Relaxed surfaces of Sr3V2O8 (R-3m)

Miller indices refer to the conventional cell with roughly a = 5.6 Å, c = 20.1 Å. A slab's termination, or an adsorbate's site, needn't be the most stable one. Unless it was free, the lattice is the bulk crystal's, which may come from another functional.

A (01-15) slab (24 O, 9 Sr and 6 V atoms), relaxed in r2SCAN with the first 13 atoms held:
39
Lattice="5.6093 0 0 2.8046 10.5132 0 0 0 24.0165" pbc="T T F"
O 2.805 0.391 9.551
O 4.213 7.875 9.708
O 7.005 7.875 9.708
O 2.805 3.08 10.271
Sr 5.609 3.47 10.73
V 5.609 7.623 10.667
Sr 2.805 5.623 10.791
Sr 2.805 9.803 10.76
V 2.805 1.471 10.854
O 5.609 6.013 11.25
O 1.409 1.218 11.813
O 4.201 1.218 11.813
O 5.609 8.703 11.97
O 5.043 4.324 6.441
O 4.294 1.016 6.602
O 1.536 1.209 6.835
O 5.407 7.044 7.096
Sr 5.623 9.64 7.547
V 5.665 0.848 7.56
V 5.544 5.378 7.61
Sr 3.153 3 7.668
Sr 2.873 7.178 7.788
O 2.915 9.651 7.96
O 1.555 5.057 8.188
O 5.412 1.834 8.948
O 4.374 5.083 8.86
O 3.001 7.259 12.571
O 4.04 4.008 12.66
O 1.249 4.036 13.324
O 2.694 9.955 13.56
Sr 5.541 1.915 13.733
V 2.867 3.715 13.906
Sr 5.26 6.092 13.853
V 2.748 8.245 13.96
Sr 5.594 9.967 13.975
O 3.003 2.049 14.422
O 6.877 7.885 14.686
O 4.119 8.077 14.917
O 3.365 4.77 15.075

A (01-15) slab with H2O added as an adsorbate (2 H, 25 O, 9 Sr and 6 V atoms), relaxed in r2SCAN with the first 13 atoms held:
42
Lattice="5.6093 0 0 2.8046 10.5132 0 0 0 24.0165" pbc="T T F"
O 5.043 4.324 6.441
O 4.294 1.016 6.602
O 1.536 1.209 6.835
O 5.407 7.044 7.096
Sr 5.623 9.64 7.547
V 5.665 0.848 7.56
V 5.544 5.378 7.61
Sr 3.153 3 7.668
Sr 2.873 7.178 7.788
O 2.915 9.651 7.96
O 1.555 5.057 8.188
O 5.412 1.834 8.948
O 4.374 5.083 8.86
O 2.669 0.325 9.631
O 7.033 7.932 9.676
O 4.205 7.769 9.835
O 2.589 3.082 10.227
Sr 5.624 3.514 10.624
V 5.687 7.617 10.683
Sr 2.949 9.818 10.779
V 2.839 1.485 10.858
Sr 2.848 5.657 10.862
O 5.889 6.009 11.301
O 4.382 1.38 11.585
O 1.616 1.154 12.003
O 5.672 8.726 11.951
O 4.059 4.131 12.615
O 3.08 7.221 12.646
O 8.231 9.928 13.435
O 1.331 4.054 13.493
Sr 5.62 1.908 13.726
V 2.99 3.838 13.943
Sr 5.352 6.173 13.86
V 2.772 8.27 13.97
Sr 5.616 9.983 14.003
O 3.291 2.188 14.508
O 6.916 7.914 14.734
O 4.152 8.191 14.93
O 3.495 4.922 15.078
H 2.252 1.671 15.493
O 1.451 1.085 15.744
H 1.407 0.987 16.698

A (01-15) slab with H2O added as an adsorbate (2 H, 25 O, 9 Sr and 6 V atoms), relaxed in r2SCAN with the first 13 atoms held:
42
Lattice="5.6093 0 0 2.8046 10.5132 0 0 0 24.0165" pbc="T T F"
O 5.043 4.324 6.441
O 4.294 1.016 6.602
O 1.536 1.209 6.835
O 5.407 7.044 7.096
Sr 5.623 9.64 7.547
V 5.665 0.848 7.56
V 5.544 5.378 7.61
Sr 3.153 3 7.668
Sr 2.873 7.178 7.788
O 2.915 9.651 7.96
O 1.555 5.057 8.188
O 5.412 1.834 8.948
O 4.374 5.083 8.86
O 6.894 7.944 9.537
O 2.79 0.382 9.58
O 4.086 7.775 9.933
O 2.576 3.123 10.215
Sr 5.606 3.511 10.655
V 5.642 7.634 10.654
Sr 2.691 9.887 10.688
V 2.793 1.522 10.833
Sr 2.846 5.656 10.91
O 5.903 6.049 11.319
O 4.282 1.408 11.657
O 5.817 8.804 11.849
O 1.49 1.178 11.888
O 4.045 4.137 12.612
O 3.205 7.143 12.786
O 8.223 9.901 13.326
O 1.319 4.046 13.529
Sr 5.664 1.886 13.796
Sr 5.643 10.096 13.843
V 2.989 3.759 13.946
Sr 5.327 6.101 13.911
V 2.75 8.29 13.972
O 3.225 2.093 14.377
O 6.85 7.96 14.655
O 3.568 4.758 15.136
O 4.041 8.388 15.075
O 1.003 0.384 15.783
H 3.757 9.897 15.777
H 1.406 0.649 16.613

A (01-15) slab with H2O added as an adsorbate (2 H, 25 O, 9 Sr and 6 V atoms), relaxed in r2SCAN with the first 13 atoms held:
42
Lattice="5.6093 0 0 2.8046 10.5132 0 0 0 24.0165" pbc="T T F"
O 5.043 4.324 6.441
O 4.294 1.016 6.602
O 1.536 1.209 6.835
O 5.407 7.044 7.096
Sr 5.623 9.64 7.547
V 5.665 0.848 7.56
V 5.544 5.378 7.61
Sr 3.153 3 7.668
Sr 2.873 7.178 7.788
O 2.915 9.651 7.96
O 1.555 5.057 8.188
O 5.412 1.834 8.948
O 4.374 5.083 8.86
O 2.8 0.366 9.572
O 6.936 7.912 9.575
O 4.13 7.812 9.917
O 2.616 3.12 10.206
Sr 5.625 3.5 10.64
V 5.659 7.644 10.674
Sr 2.688 9.864 10.73
V 2.779 1.509 10.822
Sr 2.847 5.652 10.905
O 5.867 6.048 11.318
O 4.24 1.359 11.691
O 1.418 1.214 11.808
O 5.87 8.807 11.886
O 4.085 4.076 12.65
O 3.201 7.225 12.693
O 1.342 4.122 13.347
O 2.725 9.961 13.525
Sr 5.632 1.952 13.739
V 2.93 3.728 13.9
Sr 5.328 6.115 13.886
Sr 5.667 9.986 13.944
V 2.834 8.275 14.004
O 3.002 2.053 14.321
O 6.949 7.887 14.693
O 4.188 8.172 14.996
O 3.496 4.67 15.174
H 4.668 3.638 15.993
O 5.428 3.012 16.085
H 6.071 3.432 16.663

A (01-15) slab (24 O, 9 Sr and 6 V atoms), relaxed in r2SCAN with the first 13 atoms held:
39
Lattice="5.6093 0 0 2.8046 10.5132 0 0 0 24.0165" pbc="T T F"
O 5.043 4.324 6.441
O 4.294 1.016 6.602
O 1.536 1.209 6.835
O 5.407 7.044 7.096
Sr 5.623 9.64 7.547
V 5.665 0.848 7.56
V 5.544 5.378 7.61
Sr 3.153 3 7.668
Sr 2.873 7.178 7.788
O 2.915 9.651 7.96
O 1.555 5.057 8.188
O 5.412 1.834 8.948
O 4.374 5.083 8.86
O 2.754 0.371 9.574
O 6.988 7.891 9.613
O 4.179 7.809 9.898
O 2.601 3.118 10.206
Sr 5.619 3.521 10.618
V 5.69 7.644 10.692
V 2.791 1.511 10.823
Sr 2.758 9.841 10.752
Sr 2.865 5.674 10.909
O 5.886 6.048 11.35
O 4.285 1.368 11.643
O 1.467 1.207 11.858
O 5.869 8.831 11.883
O 4.04 4.079 12.63
O 3.202 7.284 12.663
O 1.301 4.064 13.499
O 2.719 9.988 13.547
Sr 5.589 1.95 13.685
V 2.948 3.727 13.945
Sr 5.326 6.099 13.937
V 2.831 8.293 14.003
Sr 5.661 9.992 13.96
O 3.119 2.044 14.382
O 6.947 7.895 14.683
O 4.181 8.181 14.997
O 3.531 4.72 15.132
